Relaxed structures from a DFT study of the etch step (*CH2)SiF2(CH3) + H2O(g) → *CH3 + SiF2(CH3)(OH)(g) (H2O breaking the last Si-C back bond) on α-cristobalite SiO2(101) with 4.9 single silanols per nm²

They can include metastable forms, forms that only their symmetry keeps from distorting, and reference structures, such as a clean host or a free molecule. Many lattices were held, and may come from another functional. Learned potentials proposed many of the starting structures, and made any amorphous part.

A slab (2 C, 2 F, 20 H, 63 O and 33 Si atoms), relaxed in r2SCAN+rVV10 with the first 40 atoms held:
120
Lattice="12.8567 0 0 -2.0524 12.6918 0 0 0 25" pbc="T T F"
H 7.08 2.814 6
H 3.353 5.987 6
H -0.375 9.16 6
H 8.755 12.333 6
H 1.73 0.184 6.474
H 10.859 3.357 6.474
H 7.132 6.53 6.474
H 3.405 9.703 6.474
O 5.86 1.102 7.332
O 2.133 4.275 7.332
O 11.262 7.448 7.332
O 7.535 10.621 7.332
Si 6.589 2.542 7.355
Si 2.862 5.715 7.355
Si -0.866 8.888 7.355
Si 8.264 12.061 7.355
Si 2.254 0.295 7.843
O 9.267 0.518 7.774
Si 11.383 3.467 7.843
O 5.539 3.691 7.774
Si 7.656 6.64 7.843
O 1.812 6.864 7.774
Si 3.929 9.813 7.843
O 10.941 10.037 7.774
O 0 2.816 7.898
O 9.129 5.989 7.898
O 5.402 9.162 7.898
O 1.675 12.335 7.898
Si 5.232 0.017 8.345
O 2.383 1.84 8.29
Si 1.505 3.19 8.345
O 11.512 5.013 8.29
Si 10.634 6.363 8.345
O 7.785 8.186 8.29
Si 6.907 9.536 8.345
O 4.058 11.358 8.29
O 7.806 2.577 8.414
O 4.078 5.75 8.414
O 0.351 8.923 8.414
O 9.481 12.096 8.414
Si 9.109 1.722 8.847
Si 10.776 11.238 8.849
O 10.409 2.68 8.864
Si 5.378 4.89 8.855
O 6.68 5.848 8.865
Si 1.65 8.066 8.856
O 2.954 9.021 8.867
O -0.771 12.187 8.868
O 5.268 0.627 9.837
O 1.539 3.837 9.821
O 10.666 7.01 9.82
O 6.894 10.166 9.834
O 8.94 1.148 10.343
O 5.192 4.295 10.347
O 10.533 10.671 10.342
O 1.448 7.511 10.362
O 0.135 2.123 11.217
O 9.169 5.357 11.204
Si 4.619 0.391 11.29
Si 0.878 3.562 11.26
Si 9.979 6.758 11.252
O 5.462 8.524 11.302
Si 6.25 9.94 11.298
O 1.77 11.669 11.299
O 3.585 1.599 11.589
O -0.169 4.743 11.601
O 8.973 7.971 11.586
O 5.255 11.156 11.671
Si 9.434 1.389 11.866
Si 5.667 4.509 11.883
Si 1.915 7.678 11.906
Si 11.043 10.845 11.866
O -0.345 10.19 12.014
O 10.898 0.763 12.119
O 7.143 3.901 12.136
O 3.39 7.071 12.125
O 9.559 2.96 12.223
O 5.773 6.076 12.241
O -1.655 12.4 12.281
O 5.762 0.424 12.43
Si 12.449 1.107 12.368
O 2.04 3.596 12.388
Si 8.687 4.311 12.353
O 11.136 6.744 12.384
Si 4.934 7.448 12.403
O 2.007 9.234 12.352
O 7.437 9.957 12.399
Si 1.171 10.613 12.364
Si 3.354 2.718 12.738
Si -0.407 5.871 12.743
O 8.369 0.647 12.816
O 4.625 3.713 12.837
O 0.866 6.865 12.835
Si 8.742 9.073 12.753
O 10.022 10.063 12.846
Si 5.068 12.299 12.822
O -0.175 1.816 13.819
O 8.911 5.004 13.813
O 1.295 11.376 13.81
O 5.103 8.049 13.898
O 3.006 1.963 14.144
H 3.302 1.046 14.211
H 0.735 1.792 14.153
H 9.812 4.946 14.164
O -0.767 5.148 14.158
H 6.004 8.133 14.235
O 8.406 8.332 14.161
H -0.42 4.26 14.304
H 8.716 7.424 14.273
C 4.913 11.642 14.526
H 6.703 2.302 14.569
H 1.029 10.883 14.592
H 3.943 11.143 14.633
H 5.687 10.882 14.693
H 5.292 1.806 15.507
C 6.382 1.875 15.523
Si 7.173 0.244 15.834
F 8.735 0.458 16.056
H 6.658 2.577 16.315
F 4.561 12.351 17.208

A slab (2 C, 2 F, 20 H, 63 O and 33 Si atoms), relaxed in r2SCAN+rVV10 with the first 40 atoms held:
120
Lattice="12.8567 0 0 -2.0524 12.6918 0 0 0 25" pbc="T T F"
H 7.08 2.814 6
H 3.353 5.987 6
H -0.375 9.16 6
H 8.755 12.333 6
H 1.73 0.184 6.474
H 10.859 3.357 6.474
H 7.132 6.53 6.474
H 3.405 9.703 6.474
O 5.86 1.102 7.332
O 2.133 4.275 7.332
O 11.262 7.448 7.332
O 7.535 10.621 7.332
Si 6.589 2.542 7.355
Si 2.862 5.715 7.355
Si -0.866 8.888 7.355
Si 8.264 12.061 7.355
Si 2.254 0.295 7.843
O 9.267 0.518 7.774
Si 11.383 3.467 7.843
O 5.539 3.691 7.774
Si 7.656 6.64 7.843
O 1.812 6.864 7.774
Si 3.929 9.813 7.843
O 10.941 10.037 7.774
O 0 2.816 7.898
O 9.129 5.989 7.898
O 5.402 9.162 7.898
O 1.675 12.335 7.898
Si 5.232 0.017 8.345
O 2.383 1.84 8.29
Si 1.505 3.19 8.345
O 11.512 5.013 8.29
Si 10.634 6.363 8.345
O 7.785 8.186 8.29
Si 6.907 9.536 8.345
O 4.058 11.358 8.29
O 7.806 2.577 8.414
O 4.078 5.75 8.414
O 0.351 8.923 8.414
O 9.481 12.096 8.414
Si 9.11 1.723 8.845
O 10.41 2.68 8.865
Si 5.378 4.89 8.853
O 6.68 5.847 8.866
Si 1.65 8.065 8.857
O 2.953 9.021 8.867
Si 10.776 11.238 8.851
O -0.772 12.187 8.868
O 5.267 0.62 9.843
O 1.539 3.83 9.824
O 10.668 7.013 9.819
O 6.894 10.174 9.828
O 8.939 1.151 10.342
O 5.191 4.294 10.345
O 10.531 10.671 10.343
O 1.455 7.509 10.364
O 0.127 2.123 11.228
O 9.174 5.36 11.201
Si 4.615 0.39 11.296
Si 0.877 3.559 11.264
Si 9.981 6.764 11.252
O 5.439 8.536 11.28
Si 6.245 9.944 11.287
O 1.755 11.674 11.301
O 3.594 1.608 11.598
O -0.167 4.745 11.598
O 8.973 7.973 11.59
O 5.26 11.167 11.664
Si 9.426 1.396 11.864
Si 5.668 4.518 11.878
Si 1.916 7.681 11.909
Si 11.034 10.842 11.871
O -0.353 10.189 12.02
O 10.887 0.767 12.13
O 7.144 3.912 12.133
O 3.39 7.079 12.146
O 9.558 2.966 12.225
O 5.777 6.088 12.222
Si 8.687 4.319 12.35
O -1.666 12.398 12.285
O 5.75 0.407 12.447
Si 12.44 1.105 12.377
O 2.035 3.593 12.394
O 11.137 6.745 12.385
Si 4.938 7.459 12.392
O 2.003 9.238 12.351
O 7.425 9.943 12.387
Si 1.163 10.615 12.368
Si 3.359 2.728 12.745
Si -0.406 5.872 12.74
O 8.35 0.668 12.815
O 4.624 3.732 12.837
O 0.866 6.867 12.837
Si 8.731 9.075 12.76
O 10.014 10.06 12.849
Si 5.066 12.295 12.826
O -0.184 1.81 13.831
O 8.916 5.01 13.812
O 1.29 11.372 13.816
O 5.145 8.066 13.882
H 9.827 4.978 14.142
H 0.728 1.788 14.157
O 3.02 1.985 14.158
O -0.763 5.144 14.155
H 6.057 8.132 14.201
O 8.384 8.318 14.158
H 3.354 1.084 14.252
H -0.426 4.248 14.284
H 8.696 7.409 14.258
H 4.841 10.486 14.448
C 4.975 11.574 14.519
H 1.053 10.864 14.597
F 7.768 11.468 14.87
H 4.079 11.963 15.02
H 8.666 1.672 15.289
Si 6.43 11.935 15.602
C 8.662 0.993 16.144
H 9.601 1.124 16.688
H 7.845 1.285 16.809
F 6.323 11.014 16.901

A slab (2 C, 2 F, 20 H, 63 O and 33 Si atoms), relaxed in r2SCAN+rVV10 with the first 40 atoms held:
120
Lattice="12.8567 0 0 -2.0524 12.6918 0 0 0 25" pbc="T T F"
H 7.08 2.814 6
H 3.353 5.987 6
H -0.375 9.16 6
H 8.755 12.333 6
H 1.73 0.184 6.474
H 10.859 3.357 6.474
H 7.132 6.53 6.474
H 3.405 9.703 6.474
O 5.86 1.102 7.332
O 2.133 4.275 7.332
O 11.262 7.448 7.332
O 7.535 10.621 7.332
Si 6.589 2.542 7.355
Si 2.862 5.715 7.355
Si -0.866 8.888 7.355
Si 8.264 12.061 7.355
Si 2.254 0.295 7.843
O 9.267 0.518 7.774
Si 11.383 3.467 7.843
O 5.539 3.691 7.774
Si 7.656 6.64 7.843
O 1.812 6.864 7.774
Si 3.929 9.813 7.843
O 10.941 10.037 7.774
O 0 2.816 7.898
O 9.129 5.989 7.898
O 5.402 9.162 7.898
O 1.675 12.335 7.898
Si 5.232 0.017 8.345
O 2.383 1.84 8.29
Si 1.505 3.19 8.345
O 11.512 5.013 8.29
Si 10.634 6.363 8.345
O 7.785 8.186 8.29
Si 6.907 9.536 8.345
O 4.058 11.358 8.29
O 7.806 2.577 8.414
O 4.078 5.75 8.414
O 0.351 8.923 8.414
O 9.481 12.096 8.414
Si 9.109 1.723 8.849
O 10.41 2.68 8.864
Si 5.378 4.89 8.852
O 6.679 5.848 8.866
Si 1.651 8.065 8.857
O 2.953 9.022 8.866
Si 10.776 11.238 8.85
O -0.771 12.187 8.868
O 5.264 0.619 9.843
O 1.539 3.833 9.822
O 10.67 7.017 9.817
O 6.9 10.173 9.828
O 8.94 1.161 10.35
O 5.186 4.289 10.339
O 10.529 10.672 10.343
O 1.459 7.509 10.365
O 0.127 2.125 11.224
O 9.167 5.365 11.187
Si 9.979 6.765 11.247
Si 4.611 0.394 11.298
Si 0.874 3.562 11.261
O 5.413 8.556 11.275
Si 6.237 9.954 11.281
O 1.746 11.68 11.306
O 3.596 1.617 11.598
O -0.171 4.748 11.594
O 8.971 7.974 11.587
O 5.27 11.193 11.646
Si 9.422 1.411 11.876
Si 5.666 4.523 11.87
Si 1.911 7.685 11.913
Si 11.026 10.847 11.872
O -0.362 10.192 12.028
O 10.882 0.781 12.138
O 7.14 3.919 12.126
O 9.558 2.983 12.229
O 5.776 6.098 12.194
O 3.385 7.086 12.166
Si 8.681 4.331 12.344
O -1.676 12.402 12.287
O 5.744 0.409 12.45
Si 12.437 1.113 12.379
O 2.033 3.601 12.391
O 11.132 6.743 12.384
Si 4.936 7.465 12.384
O 1.995 9.243 12.351
O 7.41 9.931 12.391
Si 1.154 10.621 12.371
Si 3.358 2.739 12.742
Si -0.41 5.87 12.74
O 8.34 0.691 12.825
O 4.62 3.747 12.835
O 0.858 6.871 12.837
Si 8.725 9.073 12.754
O 10.003 10.062 12.849
Si 5.07 12.309 12.821
O -0.173 1.825 13.827
O 8.902 5.048 13.795
O 1.281 11.373 13.821
O 5.18 8.058 13.878
H 0.742 1.805 14.146
O 3.017 2.001 14.157
H 9.799 4.976 14.156
O -0.759 5.14 14.154
H 8.676 7.393 14.232
H 6.107 8.116 14.154
O 8.38 8.31 14.155
H 3.373 1.11 14.266
H -0.443 4.235 14.27
H 4.722 10.468 14.364
C 4.966 11.531 14.486
H 1.001 10.876 14.595
F 7.802 11.523 14.752
H 4.125 11.98 15.032
Si 6.449 11.693 15.578
F 8.53 0.493 16.14
H 6.527 9.48 16.616
C 6.496 10.509 16.985
H 5.617 10.613 17.625
H 7.387 10.673 17.598

A slab (2 C, 2 F, 22 H, 64 O and 33 Si atoms), relaxed in r2SCAN+rVV10 with the first 40 atoms held:
123
Lattice="12.8567 0 0 -2.0524 12.6918 0 0 0 25" pbc="T T F"
H 7.08 2.814 6
H 3.353 5.987 6
H -0.375 9.16 6
H 8.755 12.333 6
H 1.73 0.184 6.474
H 10.859 3.357 6.474
H 7.132 6.53 6.474
H 3.405 9.703 6.474
O 5.86 1.102 7.332
O 2.133 4.275 7.332
O 11.262 7.448 7.332
O 7.535 10.621 7.332
Si 6.589 2.542 7.355
Si 2.862 5.715 7.355
Si -0.866 8.888 7.355
Si 8.264 12.061 7.355
Si 2.254 0.295 7.843
O 9.267 0.518 7.774
Si 11.383 3.467 7.843
O 5.539 3.691 7.774
Si 7.656 6.64 7.843
O 1.812 6.864 7.774
Si 3.929 9.813 7.843
O 10.941 10.037 7.774
O 0 2.816 7.898
O 9.129 5.989 7.898
O 5.402 9.162 7.898
O 1.675 12.335 7.898
Si 5.232 0.017 8.345
O 2.383 1.84 8.29
Si 1.505 3.19 8.345
O 11.512 5.013 8.29
Si 10.634 6.363 8.345
O 7.785 8.186 8.29
Si 6.907 9.536 8.345
O 4.058 11.358 8.29
O 7.806 2.577 8.414
O 4.078 5.75 8.414
O 0.351 8.923 8.414
O 9.481 12.096 8.414
Si 9.111 1.722 8.845
Si 1.648 8.062 8.848
O 10.408 2.682 8.863
Si 5.379 4.892 8.853
O 6.679 5.851 8.864
O 2.952 9.018 8.868
Si 10.779 11.238 8.853
O -0.773 12.191 8.866
O 5.234 0.63 9.84
O 1.542 3.851 9.813
O 10.671 7.02 9.816
O 6.889 10.173 9.833
O 8.953 1.142 10.341
O 1.444 7.439 10.325
O 10.556 10.666 10.346
O 5.21 4.312 10.354
O 0.159 2.144 11.229
O 9.187 5.377 11.208
Si 4.608 0.434 11.316
Si 0.891 3.588 11.259
Si 9.995 6.78 11.253
O 5.464 8.558 11.331
Si 6.263 9.971 11.306
O 1.747 11.727 11.371
O 3.609 1.665 11.638
O -0.165 4.767 11.593
O 8.987 7.991 11.592
O 5.27 11.182 11.696
Si 9.47 1.396 11.855
Si 5.701 4.533 11.883
Si 1.933 7.656 11.851
Si 11.092 10.846 11.866
O -0.303 10.19 12.017
O 10.933 0.772 12.114
O 7.171 3.917 12.139
O 3.403 7.022 12.084
O 9.592 2.971 12.195
O 5.823 6.109 12.231
O 2.082 9.223 12.183
Si 8.719 4.319 12.348
O -1.617 12.407 12.26
O 5.802 0.491 12.407
Si 12.488 1.11 12.369
O 2.054 3.655 12.38
O 11.151 6.768 12.386
Si 4.929 7.442 12.374
O 7.459 9.985 12.396
Si 1.225 10.581 12.394
Si -0.388 5.895 12.734
O 8.416 0.663 12.825
Si 3.368 2.795 12.776
O 0.889 6.888 12.825
Si 8.766 9.104 12.75
O 10.052 10.079 12.846
Si 5.086 12.352 12.819
O 4.656 3.778 12.859
O -0.138 1.797 13.83
O 8.954 4.986 13.818
O 5.024 8.025 13.903
O 1.413 11.1 13.909
H 9.866 4.955 14.144
H 0.766 1.748 14.179
O 2.979 2.144 14.208
O -0.741 5.178 14.156
H 5.915 8.182 14.245
O 8.399 8.378 14.162
H -0.35 4.311 14.321
H 8.769 7.502 14.324
H 1.812 10.438 14.512
C 4.906 11.737 14.539
H 4.13 10.966 14.596
H 3.605 1.558 14.659
H 7.226 2.468 14.779
H 3.53 8.704 14.848
H 5.853 11.278 14.851
O 2.792 9.149 15.301
F 4.953 0.7 15.582
H 8.536 1.729 15.703
C 7.46 1.917 15.696
Si 6.513 0.345 15.767
H 2.39 8.484 15.867
H 7.216 2.555 16.549
F 4.551 12.42 17.231

A slab (2 C, 2 F, 22 H, 64 O and 33 Si atoms), relaxed in r2SCAN+rVV10 with the first 40 atoms held:
123
Lattice="12.8567 0 0 -2.0524 12.6918 0 0 0 25" pbc="T T F"
H 7.08 2.814 6
H 3.353 5.987 6
H -0.375 9.16 6
H 8.755 12.333 6
H 1.73 0.184 6.474
H 10.859 3.357 6.474
H 7.132 6.53 6.474
H 3.405 9.703 6.474
O 5.86 1.102 7.332
O 2.133 4.275 7.332
O 11.262 7.448 7.332
O 7.535 10.621 7.332
Si 6.589 2.542 7.355
Si 2.862 5.715 7.355
Si -0.866 8.888 7.355
Si 8.264 12.061 7.355
Si 2.254 0.295 7.843
O 9.267 0.518 7.774
Si 11.383 3.467 7.843
O 5.539 3.691 7.774
Si 7.656 6.64 7.843
O 1.812 6.864 7.774
Si 3.929 9.813 7.843
O 10.941 10.037 7.774
O 0 2.816 7.898
O 9.129 5.989 7.898
O 5.402 9.162 7.898
O 1.675 12.335 7.898
Si 5.232 0.017 8.345
O 2.383 1.84 8.29
Si 1.505 3.19 8.345
O 11.512 5.013 8.29
Si 10.634 6.363 8.345
O 7.785 8.186 8.29
Si 6.907 9.536 8.345
O 4.058 11.358 8.29
O 7.806 2.577 8.414
O 4.078 5.75 8.414
O 0.351 8.923 8.414
O 9.481 12.096 8.414
Si 9.108 1.721 8.847
Si 10.776 11.239 8.849
O 10.409 2.678 8.864
Si 5.378 4.89 8.852
O 6.68 5.847 8.866
Si 1.651 8.067 8.861
O 2.956 9.019 8.865
O -0.772 12.189 8.868
O 5.263 0.628 9.842
O 1.532 3.838 9.819
O 10.66 7.009 9.821
O 6.921 10.163 9.829
O 8.929 1.143 10.342
O 5.193 4.288 10.342
O 10.531 10.681 10.344
O 1.454 7.53 10.374
O 0.127 2.118 11.218
O 9.194 5.342 11.218
Si 4.623 0.363 11.299
Si 0.875 3.556 11.258
Si 9.988 6.754 11.26
O 5.479 8.519 11.293
Si 6.262 9.938 11.283
O 1.779 11.639 11.271
O 3.577 1.56 11.627
O -0.168 4.736 11.61
O 8.973 7.957 11.608
O 5.264 11.161 11.61
Si 9.424 1.366 11.866
Si 5.682 4.507 11.871
Si 1.928 7.691 11.92
Si 11.056 10.841 11.864
O -0.332 10.195 11.996
O 10.893 0.734 12.101
O 7.155 3.894 12.124
O 3.404 7.077 12.123
O 9.563 2.935 12.231
O 5.786 6.072 12.227
O -1.642 12.398 12.296
O 5.766 0.387 12.445
Si 12.438 1.095 12.359
O 2.049 3.578 12.371
Si 8.7 4.293 12.357
O 11.151 6.75 12.385
Si 4.95 7.447 12.396
O 2.02 9.239 12.39
O 7.442 9.962 12.391
Si 1.18 10.614 12.383
Si 3.37 2.716 12.736
Si -0.395 5.873 12.746
O 8.367 0.623 12.825
O 4.643 3.709 12.833
O 0.885 6.854 12.837
Si 8.745 9.081 12.755
O 10.031 10.062 12.841
Si 5.079 12.254 12.81
O -0.212 1.805 13.817
O 8.918 4.971 13.825
O 5.129 8.034 13.893
O 1.3 11.308 13.855
H 0.851 12.155 13.964
O 3.075 1.934 14.138
H 0.678 1.73 14.186
H 9.828 4.944 14.157
O -0.763 5.151 14.162
H 6.032 8.143 14.221
O 8.39 8.371 14.175
H -0.425 4.259 14.301
H 8.766 7.501 14.35
H 6.442 2.275 14.424
C 4.985 11.411 14.433
H 4.151 10.704 14.469
H 5.905 10.839 14.584
H 3.269 2.382 14.977
H 4.89 12.102 15.271
C 6.733 2.344 15.476
H 2.625 12.608 15.467
H 7.638 1.747 15.616
H 6.984 3.389 15.68
O 4.789 0.302 16.342
F 4.164 2.834 16.443
Si 5.382 1.784 16.575
F 5.796 1.852 18.095

A slab (2 C, 2 F, 22 H, 64 O and 33 Si atoms), relaxed in r2SCAN+rVV10 with the first 40 atoms held:
123
Lattice="12.8567 0 0 -2.0524 12.6918 0 0 0 25" pbc="T T F"
H 7.08 2.814 6
H 3.353 5.987 6
H -0.375 9.16 6
H 8.755 12.333 6
H 1.73 0.184 6.474
H 10.859 3.357 6.474
H 7.132 6.53 6.474
H 3.405 9.703 6.474
O 5.86 1.102 7.332
O 2.133 4.275 7.332
O 11.262 7.448 7.332
O 7.535 10.621 7.332
Si 6.589 2.542 7.355
Si 2.862 5.715 7.355
Si -0.866 8.888 7.355
Si 8.264 12.061 7.355
Si 2.254 0.295 7.843
O 9.267 0.518 7.774
Si 11.383 3.467 7.843
O 5.539 3.691 7.774
Si 7.656 6.64 7.843
O 1.812 6.864 7.774
Si 3.929 9.813 7.843
O 10.941 10.037 7.774
O 0 2.816 7.898
O 9.129 5.989 7.898
O 5.402 9.162 7.898
O 1.675 12.335 7.898
Si 5.232 0.017 8.345
O 2.383 1.84 8.29
Si 1.505 3.19 8.345
O 11.512 5.013 8.29
Si 10.634 6.363 8.345
O 7.785 8.186 8.29
Si 6.907 9.536 8.345
O 4.058 11.358 8.29
O 7.806 2.577 8.414
O 4.078 5.75 8.414
O 0.351 8.923 8.414
O 9.481 12.096 8.414
Si 9.107 1.721 8.842
Si 5.376 4.891 8.849
Si 1.655 8.068 8.845
O 10.41 2.675 8.867
O 6.68 5.845 8.866
O 2.954 9.026 8.865
Si 10.775 11.236 8.851
O -0.774 12.188 8.868
O 5.256 0.634 9.842
O 1.508 3.827 9.83
O 10.697 6.979 9.837
O 6.932 10.184 9.825
O 8.914 1.127 10.327
O 5.158 4.295 10.335
O 1.495 7.483 10.34
O 10.538 10.646 10.335
O 9.249 5.306 11.244
Si 4.642 0.392 11.314
O 0.207 2.122 11.333
Si 0.928 3.57 11.311
Si 10.049 6.707 11.287
O 5.581 8.472 11.258
Si 6.328 9.906 11.292
O 1.785 11.684 11.322
O 9.034 7.913 11.625
O 3.647 1.603 11.696
O -0.114 4.741 11.71
O 5.295 11.082 11.691
Si 9.471 1.33 11.829
Si 5.74 4.476 11.835
Si 2.037 7.705 11.849
Si 11.107 10.791 11.845
O -0.285 10.122 11.926
O 10.936 0.676 11.997
O 7.201 3.805 11.955
O 3.497 7.058 12.065
O 9.611 2.885 12.232
O 5.891 6.038 12.212
O 2.145 9.266 12.24
Si 8.715 4.232 12.341
O -1.595 12.35 12.251
O 5.822 0.372 12.43
Si 12.465 1.025 12.367
O 2.138 3.647 12.377
O 11.205 6.703 12.426
Si 5.045 7.406 12.362
O 7.519 9.936 12.386
Si 1.204 10.578 12.356
O 8.443 0.571 12.813
Si 3.428 2.772 12.799
Si -0.276 5.941 12.786
O 0.987 6.941 12.811
Si 8.811 9.041 12.765
O 10.101 10.015 12.848
Si 5.128 12.246 12.81
O 4.739 3.719 12.858
O 8.834 4.867 13.819
O 12.512 1.613 13.889
O 5.207 8.021 13.854
O 1.117 11.133 13.87
H 6.11 8.098 14.193
O 8.443 8.331 14.183
H 0.53 1.719 14.286
O 3.035 2.179 14.257
O -0.395 5.358 14.313
H 8.795 7.446 14.339
H 1.811 11.645 14.296
H 9.411 4.337 14.435
H 6.788 2.308 14.498
C 4.976 11.619 14.536
H 4.335 10.728 14.575
H 3.635 1.571 14.706
H 10.967 2.721 14.828
H 0.376 5.531 14.862
H 5.973 11.305 14.869
H 11.307 4.176 15.072
O 10.615 3.515 15.259
F 4.766 0.241 15.428
C 6.993 1.924 15.502
Si 6.376 0.208 15.683
H 8.073 1.982 15.666
H 6.508 2.586 16.225
F 4.453 12.42 17.191

A slab (2 C, 2 F, 22 H, 64 O and 33 Si atoms), relaxed in r2SCAN+rVV10 with the first 40 atoms held:
123
Lattice="12.8567 0 0 -2.0524 12.6918 0 0 0 25" pbc="T T F"
H 7.08 2.814 6
H 3.353 5.987 6
H -0.375 9.16 6
H 8.755 12.333 6
H 1.73 0.184 6.474
H 10.859 3.357 6.474
H 7.132 6.53 6.474
H 3.405 9.703 6.474
O 5.86 1.102 7.332
O 2.133 4.275 7.332
O 11.262 7.448 7.332
O 7.535 10.621 7.332
Si 6.589 2.542 7.355
Si 2.862 5.715 7.355
Si -0.866 8.888 7.355
Si 8.264 12.061 7.355
Si 2.254 0.295 7.843
O 9.267 0.518 7.774
Si 11.383 3.467 7.843
O 5.539 3.691 7.774
Si 7.656 6.64 7.843
O 1.812 6.864 7.774
Si 3.929 9.813 7.843
O 10.941 10.037 7.774
O 0 2.816 7.898
O 9.129 5.989 7.898
O 5.402 9.162 7.898
O 1.675 12.335 7.898
Si 5.232 0.017 8.345
O 2.383 1.84 8.29
Si 1.505 3.19 8.345
O 11.512 5.013 8.29
Si 10.634 6.363 8.345
O 7.785 8.186 8.29
Si 6.907 9.536 8.345
O 4.058 11.358 8.29
O 7.806 2.577 8.414
O 4.078 5.75 8.414
O 0.351 8.923 8.414
O 9.481 12.096 8.414
Si 9.111 1.723 8.845
Si 1.648 8.062 8.848
O 10.409 2.681 8.864
Si 5.379 4.892 8.853
O 6.679 5.851 8.865
O 2.953 9.017 8.869
Si 10.778 11.237 8.852
O -0.773 12.19 8.866
O 5.24 0.629 9.84
O 1.545 3.848 9.814
O 10.674 7.02 9.815
O 6.887 10.167 9.837
O 8.953 1.144 10.341
O 1.437 7.442 10.325
O 10.551 10.665 10.344
O 5.206 4.314 10.355
O 0.171 2.13 11.227
O 9.191 5.365 11.2
Si 9.996 6.769 11.25
Si 4.613 0.419 11.314
Si 0.898 3.577 11.261
O 5.47 8.543 11.334
Si 6.267 9.957 11.312
O 1.759 11.707 11.353
O 3.61 1.644 11.642
O -0.163 4.75 11.596
O 8.985 7.977 11.589
O 5.272 11.163 11.711
Si 9.473 1.392 11.854
Si 5.699 4.526 11.884
Si 1.93 7.648 11.851
Si 11.093 10.836 11.863
O -0.3 10.181 11.997
O 10.937 0.768 12.107
O 7.172 3.912 12.133
O 3.4 7.01 12.07
O 9.591 2.964 12.206
O 2.082 9.211 12.199
Si 8.719 4.314 12.346
O 5.817 6.097 12.251
O -1.617 12.394 12.266
O 5.804 0.473 12.41
Si 12.492 1.1 12.368
O 2.061 3.643 12.38
O 11.152 6.755 12.382
Si 4.922 7.433 12.375
O 7.464 9.969 12.401
Si 1.224 10.573 12.385
Si -0.389 5.882 12.734
O 8.421 0.652 12.82
Si 3.371 2.776 12.778
O 0.888 6.874 12.823
Si 8.772 9.086 12.752
O 10.058 10.063 12.843
Si 5.092 12.34 12.826
O 4.662 3.756 12.858
O -0.139 1.792 13.827
O 8.951 4.996 13.811
O 4.994 8.024 13.903
O 1.395 11.113 13.894
H 9.862 4.964 14.14
H 0.765 1.746 14.175
O 2.983 2.127 14.21
O -0.744 5.166 14.156
O 8.421 8.354 14.164
H -0.371 4.29 14.313
H 8.758 7.459 14.294
H 5.879 8.185 14.258
H 6.895 2.49 14.538
H 1.803 10.469 14.509
H 4.187 10.952 14.64
C 4.922 11.76 14.559
H 3.587 1.511 14.651
H 3.503 8.717 14.845
H 5.89 11.365 14.893
O 2.792 9.196 15.308
H 8.295 2.004 15.496
C 7.203 2.057 15.494
F 4.855 0.567 15.612
Si 6.452 0.398 15.726
H 2.421 8.576 15.942
H 6.89 2.736 16.292
F 4.638 12.594 17.22

A slab (2 C, 2 F, 22 H, 64 O and 33 Si atoms), relaxed in r2SCAN+rVV10 with the first 40 atoms held:
123
Lattice="12.8567 0 0 -2.0524 12.6918 0 0 0 25" pbc="T T F"
H 7.08 2.814 6
H 3.353 5.987 6
H -0.375 9.16 6
H 8.755 12.333 6
H 1.73 0.184 6.474
H 10.859 3.357 6.474
H 7.132 6.53 6.474
H 3.405 9.703 6.474
O 5.86 1.102 7.332
O 2.133 4.275 7.332
O 11.262 7.448 7.332
O 7.535 10.621 7.332
Si 6.589 2.542 7.355
Si 2.862 5.715 7.355
Si -0.866 8.888 7.355
Si 8.264 12.061 7.355
Si 2.254 0.295 7.843
O 9.267 0.518 7.774
Si 11.383 3.467 7.843
O 5.539 3.691 7.774
Si 7.656 6.64 7.843
O 1.812 6.864 7.774
Si 3.929 9.813 7.843
O 10.941 10.037 7.774
O 0 2.816 7.898
O 9.129 5.989 7.898
O 5.402 9.162 7.898
O 1.675 12.335 7.898
Si 5.232 0.017 8.345
O 2.383 1.84 8.29
Si 1.505 3.19 8.345
O 11.512 5.013 8.29
Si 10.634 6.363 8.345
O 7.785 8.186 8.29
Si 6.907 9.536 8.345
O 4.058 11.358 8.29
O 7.806 2.577 8.414
O 4.078 5.75 8.414
O 0.351 8.923 8.414
O 9.481 12.096 8.414
Si 9.106 1.722 8.841
Si 10.774 11.237 8.848
O 10.409 2.675 8.866
Si 5.381 4.892 8.851
O 6.68 5.851 8.864
Si 1.65 8.065 8.858
O 2.954 9.021 8.866
O -0.772 12.185 8.869
O 1.548 3.819 9.827
O 10.682 7.015 9.818
O 6.925 10.174 9.829
O 5.243 0.617 9.851
O 8.893 1.144 10.328
O 5.221 4.295 10.343
O 10.516 10.653 10.331
O 1.461 7.506 10.364
O 9.255 5.317 11.205
Si 4.627 0.389 11.325
O 0.159 2.129 11.273
Si 0.921 3.555 11.288
Si 10.029 6.738 11.26
O 5.495 8.508 11.26
Si 6.287 9.918 11.285
O 1.788 11.664 11.356
O -0.121 4.747 11.616
O 8.994 7.925 11.612
O 3.629 1.599 11.696
O 5.284 11.126 11.663
Si 9.468 1.347 11.824
Si 11.056 10.819 11.844
Si 5.732 4.516 11.865
Si 1.953 7.676 11.901
O 10.924 0.683 11.968
O -0.337 10.147 11.951
O 7.206 3.898 12.111
O 3.431 7.064 12.1
O 9.612 2.908 12.217
O 5.841 6.086 12.218
Si 8.757 4.272 12.345
O 2.049 9.235 12.334
O -1.63 12.368 12.263
O 5.804 0.387 12.445
Si 12.448 1.066 12.364
O 2.097 3.613 12.393
O 11.187 6.746 12.389
Si 4.975 7.441 12.372
O 7.463 9.925 12.398
Si 1.154 10.579 12.377
O 8.429 0.608 12.814
Si 3.411 2.767 12.81
O 4.706 3.742 12.84
Si -0.355 5.873 12.755
O 0.918 6.866 12.846
Si 8.77 9.047 12.758
O 10.046 10.041 12.845
Si 5.124 12.271 12.801
O -0.273 1.715 13.836
O 8.985 4.947 13.813
O 5.144 8.066 13.86
O 1.047 11.198 13.884
H 9.9 4.922 14.136
O -0.727 5.156 14.171
H 6.046 8.144 14.197
O 8.433 8.333 14.182
O 3.103 2.176 14.277
H 8.755 7.432 14.31
H 1.806 11.603 14.322
H -0.307 4.308 14.362
H 0.217 1.151 14.486
H 6.642 2.3 14.517
H 4.38 10.702 14.547
C 4.997 11.61 14.517
H 3.724 1.596 14.728
H 6.006 11.314 14.834
H -0.355 12.182 14.782
O -0.985 12.641 15.365
F 4.763 0.141 15.459
C 6.927 1.903 15.497
H 8.014 1.983 15.579
Si 6.376 0.165 15.686
H -1.517 11.939 15.754
H 6.479 2.537 16.267
F 4.507 12.379 17.189
